Relaxed point defects in OsSSe (P213)

Each is one defect in a periodic cell, named by the atoms that it adds and removes. Nearby atoms may have rearranged, and its site needn't be the most stable one. Unless it was free, the lattice is the bulk crystal's, which may come from another functional.

One Os vacancy (Os15S16Se16, charge +4, atomic moments summing to 1.8 μB), relaxed in r2SCAN:
47
Lattice="5.8091 -5.8091 -5.8091 5.8091 5.8091 -5.8091 5.8091 -5.8091 5.8091" pbc="T T T"
Se 12.311 -0.734 -9.383
Os 8.761 0.058 -8.758
Se 9.403 -2.213 -8.022
Se 13.833 -5.109 -6.486
S 12.289 -2.213 -6.467
Se 8.041 0.644 -6.467
S 6.596 3.37 -6.546
Os 11.581 -0.052 -5.868
Os 8.636 -2.883 -5.772
Os 14.481 -2.865 -5.757
Se 10.93 -3.609 -5.122
S 9.404 -0.698 -5.134
Se 5.129 2.227 -5.117
S 15.025 -6.55 -5.043
Se 12.272 -6.482 -3.587
S 8.047 -3.602 -3.583
S 13.864 -3.583 -3.574
Se 6.503 -0.705 -3.609
S 8.056 2.224 -3.564
Os 8.735 -5.764 -2.985
Os 5.863 -2.981 -2.882
Os 8.79 0.057 -2.939
Os 5.865 2.858 -2.862
Os 11.68 -2.937 -2.819
Se 9.386 -8.01 -2.219
S 5.149 -5.136 -2.234
S 10.928 -5.125 -2.233
Se 3.602 -2.203 -2.229
Se 9.407 -2.195 -2.212
S 5.155 0.677 -2.245
S 12.273 -8.051 -0.668
Se 8.028 -5.111 -0.701
S 6.469 -2.196 -0.693
Se 2.254 0.707 -0.743
Os 11.568 -5.871 -0.051
Os 5.755 -0.042 -0.061
Os 2.865 -2.839 0.054
Os 8.675 -2.829 0.057
Se 5.141 -3.604 0.647
Se 10.892 -9.358 0.709
S 9.38 -6.481 0.651
S 3.588 -0.688 0.666
Se 6.504 -6.494 2.211
S 8.048 -3.583 2.236
Os 8.758 -5.752 2.854
Os 5.846 -2.95 2.949
S 5.101 -5.036 3.431

One Os vacancy (Os15S16Se16, charge +3, atomic moments summing to 2.6 μB), loosely relaxed in r2SCAN:
47
Lattice="5.8091 -5.8091 -5.8091 5.8091 5.8091 -5.8091 5.8091 -5.8091 5.8091" pbc="T T T"
Se 12.312 -0.729 -9.383
Os 8.761 0.054 -8.755
Se 9.4 -2.212 -8.017
Se 13.841 -5.107 -6.481
S 12.29 -2.213 -6.471
Se 8.04 0.652 -6.474
S 6.594 3.396 -6.542
Os 11.577 -0.054 -5.872
Os 8.645 -2.876 -5.763
S 15.035 -6.54 -5.053
Se 10.929 -3.611 -5.122
S 9.4 -0.696 -5.134
Se 5.137 2.233 -5.122
Se 12.276 -6.489 -3.591
S 8.037 -3.602 -3.586
S 13.861 -3.584 -3.574
Se 6.496 -0.707 -3.61
S 8.053 2.225 -3.568
Os 8.743 -5.761 -2.979
Os 11.662 -8.76 -2.852
Os 5.856 -2.963 -2.879
Os 8.778 0.055 -2.948
Os 5.86 2.86 -2.861
Os 11.676 -2.938 -2.826
Se 9.389 -8.011 -2.215
S 5.153 -5.126 -2.239
S 10.931 -5.121 -2.233
Se 3.603 -2.199 -2.23
Se 9.402 -2.199 -2.214
S 5.153 0.682 -2.242
Se 8.026 -5.111 -0.7
S 6.479 -2.204 -0.694
Se 2.242 0.703 -0.736
S 12.265 -8.065 -0.649
Os 11.57 -5.871 -0.055
Os 5.758 -0.047 -0.061
Os 8.665 -8.665 0.057
Os 2.875 -2.844 0.051
Os 8.679 -2.834 0.058
Se 10.898 -9.397 0.697
S 9.381 -6.483 0.657
Se 5.147 -3.606 0.655
S 3.581 -0.69 0.655
Se 6.501 -6.491 2.209
S 8.05 -3.584 2.237
Os 8.761 -5.747 2.854
S 5.097 -5.051 3.436

One Os vacancy (Os15S16Se16, charge +5, atomic moments summing to 0.9 μB), loosely relaxed in r2SCAN:
47
Lattice="5.8091 -5.8091 -5.8091 5.8091 5.8091 -5.8091 5.8091 -5.8091 5.8091" pbc="T T T"
Se 12.307 -0.732 -9.373
Os 8.785 0.051 -8.775
Os 11.682 -2.946 -8.671
Se 9.411 -2.222 -8.017
S 6.611 3.351 -6.556
Se 13.824 -5.096 -6.501
S 12.288 -2.213 -6.463
Se 8.037 0.632 -6.468
Os 11.577 -0.052 -5.866
Os 8.637 -2.886 -5.768
Os 14.476 -2.872 -5.757
Se 10.931 -3.612 -5.121
S 9.406 -0.7 -5.138
Se 5.149 2.217 -5.112
S 14.929 -6.574 -5.008
Se 12.255 -6.48 -3.577
S 8.047 -3.604 -3.583
S 13.866 -3.579 -3.575
Se 6.503 -0.703 -3.611
S 8.064 2.232 -3.57
Os 8.73 -5.762 -2.982
Os 11.66 -8.758 -2.857
Os 5.862 -2.98 -2.885
Os 8.79 0.062 -2.945
Os 11.685 -2.938 -2.816
Se 9.386 -8.011 -2.22
S 5.152 -5.12 -2.214
S 10.928 -5.123 -2.232
Se 3.605 -2.199 -2.238
Se 9.41 -2.191 -2.227
S 5.158 0.675 -2.244
Se 2.26 0.706 -0.751
S 12.277 -8.056 -0.669
Se 8.025 -5.111 -0.696
S 6.47 -2.203 -0.699
Os 11.567 -5.877 -0.054
Os 5.748 -0.046 -0.062
Os 2.873 -2.837 0.043
Os 8.705 -2.803 0.065
S 9.377 -6.474 0.646
Se 5.147 -3.604 0.649
Se 10.883 -9.347 0.714
S 3.579 -0.691 0.664
Se 6.504 -6.492 2.216
S 8.054 -3.583 2.24
Os 8.759 -5.748 2.85
S 5.104 -5.033 3.427

One Se vacancy (Os16S16Se15, charge +2), loosely relaxed in r2SCAN:
47
Lattice="5.8091 -5.8091 -5.8091 5.8091 5.8091 -5.8091 5.8091 -5.8091 5.8091" pbc="T T T"
Se 12.297 -0.711 -9.412
Se 9.413 -2.197 -8.013
Se 13.815 -5.096 -6.517
S 6.481 -2.222 -6.476
S 12.289 -2.217 -6.494
Se 8.014 0.694 -6.51
Os 11.571 -0.061 -5.869
Os 8.669 -2.86 -5.674
Os 8.671 2.942 -5.734
Se 10.952 -3.625 -5.122
S 9.397 -0.667 -5.136
Se 5.111 2.179 -5.108
Se 12.308 -6.527 -3.605
S 7.97 -3.66 -3.65
S 13.829 -3.605 -3.596
Se 6.502 -0.677 -3.615
Se 12.322 -0.722 -3.617
S 8.03 2.21 -3.577
Os 8.763 -5.682 -2.955
Os 14.554 -5.738 -2.964
Os 8.723 0.143 -3.002
Os 5.942 -2.96 -2.863
Os 11.76 -2.997 -2.895
Os 5.869 2.849 -2.851
Se 9.422 -8.004 -2.204
S 5.144 -5.121 -2.236
S 10.966 -5.117 -2.225
Se 3.608 -2.202 -2.2
S 5.136 0.681 -2.232
S 10.932 0.657 -2.244
Se 8.016 -5.112 -0.67
S 6.49 -2.211 -0.659
S 12.268 -2.234 -0.687
Se 2.211 0.695 -0.704
Os 11.568 -5.875 -0.057
Os 5.757 -0.058 -0.062
Os 11.558 -0.07 -0.071
Os 8.667 -8.664 0.067
Os 8.635 -2.898 0.148
S 9.377 -0.708 0.635
Se 10.916 -9.43 0.68
S 9.389 -6.509 0.666
Se 5.116 -3.62 0.68
S 3.577 -0.688 0.671
S 8.045 -3.619 2.213
Os 8.766 -5.749 2.845
Os 5.88 -2.958 2.942

One Se vacancy (Os16S16Se15, charge +1, atomic moments summing to 0.9 μB), relaxed in r2SCAN:
47
Lattice="5.8091 -5.8091 -5.8091 5.8091 5.8091 -5.8091 5.8091 -5.8091 5.8091" pbc="T T T"
Se 12.313 -0.698 -9.411
Se 9.416 -2.198 -8.019
Se 8.02 -5.104 -6.503
S 6.492 -2.225 -6.479
S 12.292 -2.218 -6.498
Se 8.012 0.698 -6.509
Os 11.572 -0.059 -5.869
Os 8.684 -2.844 -5.729
Os 8.672 2.941 -5.744
Se 5.119 -3.619 -5.117
Se 10.946 -3.623 -5.13
S 9.394 -0.68 -5.138
Se 12.308 -6.529 -3.607
S 8.054 -3.58 -3.568
S 13.828 -3.608 -3.597
Se 6.492 -0.685 -3.612
Se 12.316 -0.726 -3.618
S 8.033 2.206 -3.58
Os 14.552 -5.748 -2.961
Os 8.717 0.132 -3.008
Os 8.78 -5.733 -2.937
Os 11.753 -3.003 -2.899
Os 5.867 2.849 -2.857
Os 5.889 -2.942 -2.847
Se 9.421 -8.008 -2.2
S 5.14 -5.111 -2.239
S 10.959 -5.122 -2.228
Se 3.601 -2.199 -2.203
S 5.129 0.686 -2.233
S 10.928 0.654 -2.242
Se 8.015 -5.121 -0.676
S 6.486 -2.214 -0.669
S 12.265 -2.228 -0.691
Se 8.007 0.707 -0.712
Os 11.569 -5.874 -0.054
Os 5.757 -0.058 -0.061
Os 11.56 -0.066 -0.067
Os 8.667 -8.668 0.062
Os 8.629 -2.905 0.135
S 9.379 -0.712 0.635
S 9.388 -6.513 0.668
Se 5.113 -3.623 0.681
Se 10.918 -3.631 0.696
S 3.575 -0.691 0.685
S 8.039 -3.618 2.206
Os 8.76 -5.75 2.845
Os 5.868 -2.959 2.942

One interstitial Os atom (Os17S16Se16, charge +2), loosely relaxed in r2SCAN:
49
Lattice="5.8091 -5.8091 -5.8091 5.8091 5.8091 -5.8091 5.8091 -5.8091 5.8091" pbc="T T T"
Se 9.413 -2.191 -8.026
S 12.442 -2.053 -6.669
Se 7.94 0.78 -6.596
Se 8.025 -5.113 -6.5
Se 13.837 -5.091 -6.503
S 6.478 3.608 -6.446
Os 8.649 -2.86 -5.73
S 9.25 -0.582 -5.143
Se 10.671 -4.098 -4.88
Os 11.028 -1.867 -4.945
Se 12.345 -6.556 -3.62
Se 6.505 -6.499 -3.648
S 7.997 -3.585 -3.564
S 13.868 -3.601 -3.604
Se 6.498 -0.675 -3.611
S 8.039 2.224 -3.596
Os 8.765 -5.766 -2.962
Os 14.577 -5.749 -2.983
Os 8.759 0.078 -2.956
Os 5.863 -2.931 -2.899
Os 2.992 0.075 -2.943
Os 5.87 2.868 -2.877
Os 11.641 -3.019 -2.784
S 5.139 -5.045 -2.331
Se 9.429 -8.01 -2.243
S 10.92 -5.192 -2.195
Se 3.604 -2.19 -2.224
Se 9.377 -2.185 -2.172
S 5.174 0.706 -2.233
S 12.292 -8.023 -0.712
Se 8.087 -5.037 -0.741
S 6.513 -2.214 -0.725
Os 5.826 -5.606 -0.283
Os 11.55 -5.855 -0.072
Os 5.801 -0.127 -0.088
Os 11.568 -0.03 -0.06
Os 8.69 -8.633 0.026
Os 2.836 -2.836 0.027
Os 8.688 -2.835 0.05
Se 10.919 -9.411 0.669
S 9.399 -6.502 0.679
Se 5.093 -3.567 0.655
Se 10.906 -3.617 0.7
S 3.563 -0.768 0.658
S 9.402 -0.67 0.669
S 8.069 -3.581 2.226
Se 6.597 -6.51 2.433
Os 5.873 -2.966 2.932
S 5.106 -5.088 3.592

One interstitial Os atom (Os17S16Se16, charge +4), loosely relaxed in r2SCAN:
49
Lattice="5.8091 -5.8091 -5.8091 5.8091 5.8091 -5.8091 5.8091 -5.8091 5.8091" pbc="T T T"
Se 12.298 -0.709 -9.411
S 10.934 0.658 -8.064
Se 9.41 -2.197 -8.049
Se 7.819 0.965 -6.728
Se 13.842 -5.085 -6.488
S 12.315 -2.22 -6.512
Os 11.589 -0.058 -5.879
Os 8.737 -2.933 -5.735
Os 7.467 -0.843 -5.267
Se 5.103 -3.631 -5.089
Se 11.009 -3.632 -5.117
S 9.685 -0.848 -5.004
Se 12.322 -6.538 -3.612
S 13.863 -3.564 -3.614
S 8.049 2.221 -3.583
S 8.053 -3.647 -3.549
Se 6.474 -0.732 -3.209
Os 8.755 -5.77 -2.979
Os 14.546 -5.746 -2.996
Os 8.777 0.007 -2.958
Os 11.679 -2.94 -2.877
Os 2.95 0.061 -2.944
Os 5.854 2.845 -2.859
Os 5.85 -2.994 -2.823
S 10.874 -5.055 -2.37
Se 9.405 -8.029 -2.235
Se 3.591 -2.2 -2.212
Se 9.414 -2.223 -2.188
S 5.06 0.765 -2.17
S 12.371 -8.325 -0.76
Se 8 -5.08 -0.717
S 12.284 -2.166 -0.69
Se 2.231 0.614 -0.674
S 6.459 -2.254 -0.622
Os 11.248 -5.605 -0.203
Os 8.695 -8.642 0.036
Os 2.858 -2.819 0.039
Os 5.76 -0.046 -0.034
Os 11.563 -0.047 -0.048
Os 8.646 -2.836 0.053
S 9.309 -6.487 0.701
Se 5.089 -3.614 0.677
Se 10.887 -3.482 0.694
S 3.592 -0.69 0.683
S 9.379 -0.679 0.669
Se 6.542 -6.508 2.216
S 8.044 -3.593 2.225
Os 5.855 -2.986 2.942
S 5.16 -5.138 3.575

One interstitial Os atom (Os17S16Se16, charge +3, atomic moments summing to 0.9 μB), loosely relaxed in r2SCAN:
49
Lattice="5.8091 -5.8091 -5.8091 5.8091 5.8091 -5.8091 5.8091 -5.8091 5.8091" pbc="T T T"
Se 12.298 -0.709 -9.416
S 10.932 0.652 -8.062
Se 9.411 -2.2 -8.037
Se 7.825 0.982 -6.733
S 6.577 -2.512 -6.554
Se 13.838 -5.089 -6.488
S 12.325 -2.218 -6.515
Os 11.593 -0.062 -5.877
Os 8.748 -2.978 -5.724
Os 7.483 -0.831 -5.305
S 9.4 -6.499 -5.114
Se 5.1 -3.636 -5.078
Se 11.009 -3.636 -5.119
S 9.676 -0.85 -5.012
Se 12.319 -6.528 -3.606
S 8.049 -3.647 -3.551
S 13.864 -3.568 -3.619
S 8.046 2.212 -3.585
Se 6.473 -0.753 -3.253
Os 8.751 -5.765 -2.969
Os 14.549 -5.75 -2.997
Os 11.683 -2.938 -2.885
Os 8.774 0.007 -2.945
Os 2.954 0.059 -2.944
Os 5.854 2.852 -2.865
Os 5.838 -3 -2.806
S 10.865 -5.042 -2.357
Se 9.406 -8.024 -2.232
Se 3.591 -2.198 -2.208
Se 9.413 -2.222 -2.191
S 5.07 0.761 -2.178
Se 7.992 -5.072 -0.71
S 12.281 -2.166 -0.696
Se 2.232 0.608 -0.676
S 6.453 -2.251 -0.62
Os 11.249 -5.599 -0.202
Os 11.56 -0.052 -0.057
Os 8.7 -8.645 0.039
Os 2.855 -2.803 0.041
Os 5.757 -0.05 -0.034
Os 8.643 -2.826 0.057
S 9.324 -6.485 0.698
Se 5.085 -3.616 0.681
Se 10.875 -3.487 0.692
S 9.379 -0.677 0.672
Se 6.545 -6.507 2.215
S 8.043 -3.593 2.23
Os 5.856 -2.978 2.947
S 5.155 -5.128 3.572

One interstitial Os atom (Os17S16Se16, charge +1, atomic moments summing to 0.9 μB), loosely relaxed in r2SCAN:
49
Lattice="5.8091 -5.8091 -5.8091 5.8091 5.8091 -5.8091 5.8091 -5.8091 5.8091" pbc="T T T"
Se 9.414 -2.19 -8.02
S 12.456 -2.054 -6.681
Se 7.94 0.77 -6.585
Se 8.021 -5.108 -6.503
Se 13.831 -5.085 -6.503
S 6.489 3.608 -6.439
Os 8.627 -2.854 -5.742
S 15.212 -6.481 -5.13
S 9.247 -0.607 -5.12
Os 11.051 -1.857 -4.958
Se 10.682 -4.078 -4.881
Se 6.515 -6.5 -3.658
Se 12.344 -6.554 -3.622
S 7.999 -3.586 -3.577
S 13.858 -3.604 -3.604
Se 6.498 -0.674 -3.613
S 8.034 2.224 -3.604
Os 8.769 -5.764 -2.965
Os 14.578 -5.749 -2.977
Os 5.866 -2.93 -2.903
Os 2.985 0.071 -2.941
Os 8.748 0.088 -2.947
Os 5.87 2.869 -2.886
Os 11.653 -3.022 -2.746
S 5.139 -5.041 -2.335
Se 9.431 -8.004 -2.237
S 10.92 -5.188 -2.195
Se 3.61 -2.188 -2.224
Se 9.39 -2.179 -2.168
S 5.169 0.712 -2.231
Se 8.077 -5.031 -0.752
S 12.285 -8.019 -0.715
S 6.516 -2.211 -0.725
Os 5.825 -5.611 -0.299
Os 11.541 -5.859 -0.072
Os 5.802 -0.128 -0.092
Os 11.564 -0.034 -0.06
Os 8.7 -8.637 0.026
Os 2.844 -2.844 0.023
Os 8.687 -2.837 0.049
Se 10.917 -9.413 0.672
S 9.395 -6.503 0.684
Se 5.099 -3.577 0.655
Se 10.902 -3.62 0.706
S 3.57 -0.771 0.66
S 8.059 -3.586 2.223
Se 6.591 -6.536 2.429
Os 5.871 -2.958 2.927
S 5.097 -5.076 3.6

One interstitial Os atom (Os17S16Se16, charge +5, atomic moments summing to 0.9 μB), loosely relaxed in r2SCAN:
49
Lattice="5.8091 -5.8091 -5.8091 5.8091 5.8091 -5.8091 5.8091 -5.8091 5.8091" pbc="T T T"
Se 12.303 -0.707 -9.412
S 10.939 0.652 -8.053
Se 9.41 -2.2 -8.048
Se 7.817 0.982 -6.758
S 6.563 -2.531 -6.551
Se 13.846 -5.087 -6.494
S 12.317 -2.221 -6.514
Os 11.586 -0.06 -5.872
Os 8.732 -2.922 -5.725
Os 7.458 -0.811 -5.294
Se 5.1 -3.64 -5.079
Se 11.012 -3.627 -5.126
S 9.676 -0.837 -5.01
Se 12.33 -6.535 -3.622
S 13.868 -3.559 -3.616
S 8.047 2.221 -3.579
S 8.056 -3.645 -3.542
Se 6.481 -0.756 -3.213
Os 8.769 -5.772 -2.968
Os 14.555 -5.746 -2.995
Os 8.771 -0.006 -2.97
Os 11.681 -2.939 -2.883
Os 2.955 0.062 -2.935
Os 5.856 2.839 -2.86
Os 5.848 -3.002 -2.816
S 10.889 -5.046 -2.397
Se 9.408 -8.035 -2.229
Se 3.592 -2.201 -2.206
Se 9.419 -2.229 -2.186
S 5.066 0.767 -2.176
Se 8.003 -5.072 -0.704
S 12.285 -2.165 -0.69
Se 2.233 0.616 -0.665
S 6.459 -2.258 -0.619
Os 11.206 -5.623 -0.241
Os 5.759 -0.048 -0.051
Os 8.695 -8.642 0.041
Os 2.849 -2.812 0.045
Os 11.563 -0.053 -0.047
Os 8.647 -2.834 0.06
S 9.291 -6.498 0.728
Se 5.088 -3.615 0.684
Se 10.888 -3.487 0.684
S 3.6 -0.691 0.684
S 9.379 -0.674 0.665
Se 6.534 -6.501 2.226
S 8.046 -3.592 2.233
Os 5.857 -2.975 2.95
S 5.161 -5.132 3.58

One interstitial Se atom (Os16S16Se17, charge +2), loosely relaxed in r2SCAN:
49
Lattice="5.8091 -5.8091 -5.8091 5.8091 5.8091 -5.8091 5.8091 -5.8091 5.8091" pbc="T T T"
Se 12.295 -0.765 -9.428
Se 9.408 -2.22 -8.082
S 10.906 0.651 -8.061
S 12.28 -2.255 -6.527
Se 8.008 0.664 -6.527
S 6.622 3.571 -6.475
Os 8.672 -2.87 -5.861
Os 11.565 -0.097 -5.897
Os 14.472 -2.886 -5.808
Os 8.652 2.901 -5.755
Se 10.929 -3.629 -5.169
S 9.369 -0.74 -5.181
S 15.181 -6.504 -5.108
Se 7.923 -3.809 -3.818
Se 6.337 -0.675 -3.693
Se 12.354 -0.74 -3.682
Se 12.295 -6.54 -3.617
S 13.871 -3.661 -3.646
S 8.017 2.164 -3.603
Os 8.776 -5.86 -2.977
Os 14.561 -5.796 -2.982
Os 8.694 -0.011 -2.975
Os 5.692 -2.991 -2.886
Os 11.765 -3.021 -2.947
Os 5.827 2.807 -2.895
S 10.947 -5.166 -2.3
Se 9.405 -8.075 -2.229
Se 3.535 -2.223 -2.236
S 8.047 -2.167 -2.237
S 5.094 0.674 -2.243
Se 10.123 -1.876 -1.863
Se 2.208 0.669 -0.766
S 12.291 -8.035 -0.741
Se 8.004 -5.162 -0.737
Se 7.987 0.683 -0.701
S 6.263 -2.282 -0.573
Os 11.538 -5.867 -0.113
Os 5.726 -0.092 -0.064
Os 11.6 -0.056 -0.065
Os 8.613 -2.885 0.01
Se 10.886 -9.444 0.646
S 9.364 -6.524 0.617
Se 5.06 -3.707 0.723
Se 10.914 -3.641 0.657
S 3.577 -0.749 0.658
S 8.032 -3.633 2.178
Os 8.735 -5.786 2.801
Os 5.852 -2.989 2.925
S 5.165 -5.09 3.551

One interstitial Se atom (Os16S16Se17, charge +4), loosely relaxed in r2SCAN:
49
Lattice="5.8091 -5.8091 -5.8091 5.8091 5.8091 -5.8091 5.8091 -5.8091 5.8091" pbc="T T T"
Se 12.28 -0.822 -9.375
Os 8.785 0.069 -8.719
Os 11.653 -2.983 -8.605
Se 9.409 -2.202 -8.003
Se 13.84 -5.086 -6.46
S 6.479 -2.2 -6.478
Se 8.03 0.73 -6.483
S 12.299 -2.21 -6.449
S 6.611 3.565 -6.417
Os 11.623 -0.024 -5.872
Os 8.669 -2.812 -5.708
S 9.47 -0.582 -5.209
Se 10.961 -3.583 -5.061
Se 5.151 2.188 -5.058
S 15.2 -6.462 -5.022
S 7.617 -4.328 -4.012
Se 12.332 -6.493 -3.568
S 13.895 -3.605 -3.573
Se 6.367 -0.535 -3.59
S 8.069 2.25 -3.562
Se 8.263 -2.301 -3.352
Os 2.979 0.052 -2.952
Os 8.802 -5.844 -2.947
Os 5.903 -2.933 -2.863
Os 8.793 0.095 -2.927
Os 11.704 -8.755 -2.844
Os 11.77 -2.938 -2.823
Se 9.441 -8.048 -2.173
S 5.146 -5.129 -2.203
S 10.978 -5.117 -2.229
Se 3.618 -2.205 -2.206
S 5.108 0.729 -2.14
Se 9.917 -1.877 -1.718
Se 2.236 0.667 -0.763
Se 8.08 -5.071 -0.685
S 6.516 -2.195 -0.626
Os 11.568 -0.092 -0.059
Os 11.578 -5.843 -0.042
Os 5.776 -0.036 -0.029
Os 8.672 -8.658 0.06
Os 2.92 -2.848 0.08
Os 8.72 -2.823 0.154
Se 10.879 -9.401 0.67
S 9.388 -6.479 0.656
Se 5.185 -3.594 0.691
S 3.642 -0.725 0.684
Se 6.553 -6.507 2.2
S 8.047 -3.608 2.255
S 5.197 -5.058 3.566

One interstitial Se atom (Os16S16Se17, charge +6), loosely relaxed in r2SCAN:
49
Lattice="5.8091 -5.8091 -5.8091 5.8091 5.8091 -5.8091 5.8091 -5.8091 5.8091" pbc="T T T"
Se 12.26 -0.772 -9.439
Se 9.406 -2.22 -8.105
S 10.935 0.647 -8.072
Se 13.764 -5.109 -6.492
S 12.284 -2.252 -6.525
Se 8.014 0.641 -6.502
S 6.633 3.466 -6.453
Os 8.645 -2.878 -5.879
Os 11.566 -0.088 -5.9
Os 14.474 -2.893 -5.799
Os 8.692 2.885 -5.759
Se 10.948 -3.597 -5.169
S 9.356 -0.759 -5.186
S 15.087 -6.465 -5.089
Se 8.058 -3.809 -3.833
Se 6.321 -0.638 -3.684
Se 12.278 -6.511 -3.602
S 13.876 -3.65 -3.636
S 8.032 2.162 -3.59
Os 8.748 -5.862 -2.994
Os 14.557 -5.786 -2.97
Os 11.767 -2.985 -2.909
Os 5.83 -2.947 -2.854
Os 8.682 -0.097 -2.914
Os 5.821 2.798 -2.897
S 10.939 -5.164 -2.286
S 7.965 -2.227 -2.259
Se 9.401 -8.079 -2.229
Se 3.536 -2.235 -2.246
S 5.084 0.69 -2.228
Se 10.205 -1.707 -1.724
Se 2.194 0.626 -0.775
S 12.293 -8.046 -0.74
Se 8.007 -5.176 -0.734
S 6.262 -2.226 -0.536
Os 11.468 -0.194 -0.195
Os 11.536 -5.888 -0.112
Os 8.594 -2.835 -0.051
Os 5.704 -0.061 -0.051
Se 10.91 -9.448 0.633
S 9.364 -6.525 0.605
S 3.562 -0.754 0.648
Se 5.077 -3.712 0.708
Se 10.918 -3.667 0.669
Se 6.56 -6.551 2.099
S 8.046 -3.621 2.176
Os 8.741 -5.793 2.799
Os 5.845 -2.979 2.914
S 5.19 -5.06 3.467

One interstitial Se atom (Os16S16Se17, charge +3, atomic moments summing to 0.9 μB), loosely relaxed in r2SCAN:
49
Lattice="5.8091 -5.8091 -5.8091 5.8091 5.8091 -5.8091 5.8091 -5.8091 5.8091" pbc="T T T"
Se 12.289 -0.765 -9.431
Se 9.405 -2.22 -8.089
S 10.919 0.65 -8.066
S 12.281 -2.254 -6.529
Se 8.012 0.659 -6.529
S 6.614 3.547 -6.47
Os 8.665 -2.873 -5.864
Os 11.566 -0.096 -5.9
Os 14.475 -2.888 -5.801
Os 8.665 2.898 -5.762
Se 10.937 -3.619 -5.172
S 9.365 -0.74 -5.186
S 15.17 -6.506 -5.108
Se 7.972 -3.811 -3.828
Se 6.34 -0.653 -3.701
Se 12.351 -0.739 -3.685
Se 12.294 -6.532 -3.616
S 13.879 -3.657 -3.642
S 8.019 2.168 -3.603
Os 8.77 -5.857 -2.98
Os 14.562 -5.79 -2.985
Os 8.682 -0.025 -2.97
Os 5.761 -2.972 -2.872
Os 11.757 -3.011 -2.933
Os 5.825 2.807 -2.897
S 10.944 -5.167 -2.297
Se 9.405 -8.077 -2.229
Se 3.535 -2.231 -2.244
S 7.978 -2.173 -2.237
S 5.091 0.681 -2.241
Se 10.125 -1.851 -1.85
Se 2.204 0.657 -0.771
S 12.295 -8.036 -0.744
Se 8.004 -5.166 -0.733
Se 7.986 0.685 -0.695
S 6.264 -2.269 -0.539
Os 11.538 -5.873 -0.118
Os 5.72 -0.082 -0.065
Os 11.579 -0.084 -0.081
Os 8.604 -2.884 0.01
Se 10.894 -9.447 0.646
S 9.366 -6.525 0.614
Se 5.058 -3.715 0.729
Se 10.913 -3.647 0.656
S 3.573 -0.748 0.653
S 8.033 -3.634 2.18
Os 8.741 -5.796 2.803
Os 5.85 -2.986 2.928
S 5.16 -5.087 3.539

One interstitial Se atom (Os16S16Se17, charge +5, atomic moments summing to 0.9 μB), loosely relaxed in r2SCAN:
49
Lattice="5.8091 -5.8091 -5.8091 5.8091 5.8091 -5.8091 5.8091 -5.8091 5.8091" pbc="T T T"
Se 12.269 -0.771 -9.441
Se 9.404 -2.222 -8.098
S 10.931 0.646 -8.073
Se 13.774 -5.115 -6.498
S 12.282 -2.254 -6.528
Se 8.018 0.646 -6.513
S 6.628 3.479 -6.461
Os 8.65 -2.884 -5.876
Os 11.564 -0.094 -5.903
Os 14.474 -2.895 -5.799
Os 8.686 2.892 -5.763
Se 10.945 -3.599 -5.166
S 9.357 -0.755 -5.188
S 15.109 -6.49 -5.089
Se 8.04 -3.801 -3.826
Se 6.333 -0.642 -3.69
Se 12.284 -6.514 -3.606
S 13.875 -3.654 -3.639
S 8.027 2.17 -3.598
Os 8.756 -5.855 -2.991
Os 14.559 -5.786 -2.976
Os 5.824 -2.959 -2.862
Os 11.762 -2.981 -2.903
Os 8.679 -0.058 -2.944
Os 5.823 2.802 -2.899
S 10.94 -5.16 -2.285
Se 3.537 -2.238 -2.253
Se 9.402 -8.076 -2.23
S 7.953 -2.206 -2.244
S 5.087 0.687 -2.231
Se 10.185 -1.729 -1.752
Se 2.194 0.629 -0.779
S 12.294 -8.044 -0.743
Se 8.004 -5.176 -0.732
S 6.266 -2.238 -0.53
Os 11.494 -0.178 -0.169
Os 11.539 -5.886 -0.112
Os 5.708 -0.064 -0.055
Os 8.598 -2.862 -0.019
Se 10.904 -9.45 0.635
S 9.367 -6.527 0.606
S 3.564 -0.75 0.649
Se 5.069 -3.716 0.715
Se 10.912 -3.664 0.666
Se 6.556 -6.547 2.107
S 8.041 -3.627 2.179
Os 8.746 -5.795 2.798
Os 5.849 -2.978 2.919
S 5.172 -5.062 3.483

One interstitial S atom (Os16S17Se16, charge +2), loosely relaxed in r2SCAN:
49
Lattice="5.8091 -5.8091 -5.8091 5.8091 5.8091 -5.8091 5.8091 -5.8091 5.8091" pbc="T T T"
Se 12.453 -0.906 -9.643
Se 9.414 -2.191 -8.063
S 10.266 1.045 -7.774
Se 8.033 -5.079 -6.526
S 6.508 -2.219 -6.492
S 12.325 -2.235 -6.494
Se 7.918 0.725 -6.488
Os 8.711 -2.829 -5.788
Os 11.636 -0.058 -5.839
Se 10.953 -3.6 -5.153
Se 5.14 -3.619 -5.137
S 9.414 -0.683 -5.146
Se 5.133 2.187 -5.126
Se 12.272 -6.543 -3.634
S 13.803 -3.581 -3.631
S 8.169 -3.537 -3.645
Se 6.526 -0.687 -3.605
S 8.069 2.197 -3.582
Os 8.867 -5.771 -2.973
Os 14.462 -5.76 -3.009
Os 8.785 0.048 -2.965
Os 5.905 -2.949 -2.868
Os 11.682 -2.947 -2.883
Os 2.962 0.061 -2.946
Os 5.864 2.832 -2.876
Se 9.432 -8.018 -2.213
S 6.396 -5.122 -2.238
S 10.968 -5.111 -2.24
Se 9.438 -2.185 -2.207
Se 3.583 -2.135 -2.208
S 5.148 0.69 -2.23
S 6.517 -2.203 -0.668
S 12.304 -2.221 -0.72
Se 8.042 0.7 -0.709
Se 8.232 -5.15 -0.558
Os 5.774 -0.049 -0.077
Os 11.583 -0.048 -0.093
Os 8.684 -8.675 0.048
Os 11.592 -5.878 -0.035
Os 2.862 -2.835 0.045
Os 8.705 -2.855 0.054
S 3.62 -0.68 0.65
S 9.456 -6.562 0.738
Se 5.132 -3.597 0.72
S 9.383 -0.68 0.653
Se 6.518 -6.513 2.214
S 8.06 -3.583 2.239
Os 5.863 -2.958 2.954
S 5.137 -5.101 3.571
